Relaxed surfaces of NaBiTiO4 (P21/c)

Miller indices refer to the conventional cell with roughly a = 12.8 Å, b = 5.4 Å, c = 5.4 Å, beta = 91.0°. A slab's termination, or an adsorbate's site, needn't be the most stable one. Unless it was free, the lattice is the bulk crystal's, which may come from another functional.

A (100) slab (4 Bi, 4 Na, 16 O and 4 Ti atoms), relaxed in r2SCAN+rVV10:
28
Lattice="5.2861 0 0 0 5.3333 0 0 0 25.6231" pbc="T T F"
O 0.478 1.734 7.624
O 2.165 4.401 7.624
Bi 2.564 1.211 7.801
Bi 0.079 3.878 7.801
O 3.694 2.651 9.342
O 4.235 5.318 9.342
O 1.735 0.659 9.748
O 0.908 3.326 9.748
Ti 5.273 1.52 9.9
Ti 2.656 4.187 9.9
O 5.104 1.451 11.622
O 2.825 4.117 11.622
Na 2.685 1.549 11.737
Na 5.244 4.216 11.737
Na 0.042 1.456 13.886
Na 2.601 4.122 13.886
O 2.461 1.554 14.001
O 0.182 4.221 14.001
Ti 2.63 1.485 15.723
Ti 0.013 4.151 15.723
O 4.378 2.346 15.876
O 3.551 5.012 15.876
O 1.051 0.353 16.281
O 1.592 3.02 16.281
Bi 5.207 1.794 17.822
Bi 2.722 4.46 17.822
O 3.121 1.271 17.999
O 4.808 3.938 17.999

A (100) slab (8 Bi, 8 Na, 32 O and 8 Ti atoms), relaxed in r2SCAN+rVV10 with the first 28 atoms held:
56
Lattice="5.2861 0 0 0 5.3333 0 0 0 38.6545" pbc="T T F"
Na 0.02 1.482 13.916
Na 2.623 4.148 13.916
O 2.488 1.521 13.97
O 0.155 4.188 13.97
Ti 2.613 1.479 15.69
Ti 0.03 4.146 15.69
O 4.277 2.438 15.955
O 3.652 5.104 15.955
O 1.112 0.302 16.229
O 1.531 2.969 16.229
Bi 5.211 1.776 17.861
Bi 2.719 4.443 17.861
O 3.066 1.264 18.213
O 4.864 3.931 18.213
O 0.422 2.079 20.441
O 2.221 4.746 20.441
Bi 2.568 1.567 20.793
Bi 0.075 4.234 20.793
O 4.174 0.374 22.426
O 3.755 3.041 22.426
O 1.634 0.905 22.699
O 1.009 3.572 22.699
Ti 5.256 1.864 22.964
Ti 2.673 4.531 22.964
O 5.131 1.822 24.684
Na 2.663 1.861 24.739
O 2.798 4.488 24.684
Na 5.266 4.528 24.739
O 0.475 1.732 7.627
O 2.168 4.399 7.627
Bi 2.561 1.21 7.805
Bi 0.082 3.876 7.805
O 3.693 2.647 9.351
O 4.236 5.314 9.351
O 1.733 0.655 9.747
O 0.91 3.322 9.747
Ti 5.274 1.518 9.906
Ti 2.655 4.185 9.906
O 5.111 1.45 11.628
O 2.819 4.116 11.628
Na 2.686 1.556 11.722
Na 5.243 4.222 11.722
Na 0.043 1.787 26.933
Na 2.6 4.454 26.933
O 2.467 1.894 27.026
O 0.176 4.56 27.026
Ti 2.631 1.825 28.749
Ti 0.012 4.492 28.749
O 3.553 0.021 28.908
O 4.376 2.688 28.908
O 1.05 0.696 29.304
O 1.593 3.363 29.304
Bi 5.204 2.134 30.85
Bi 2.725 4.8 30.85
O 3.118 1.611 31.028
O 4.811 4.277 31.028
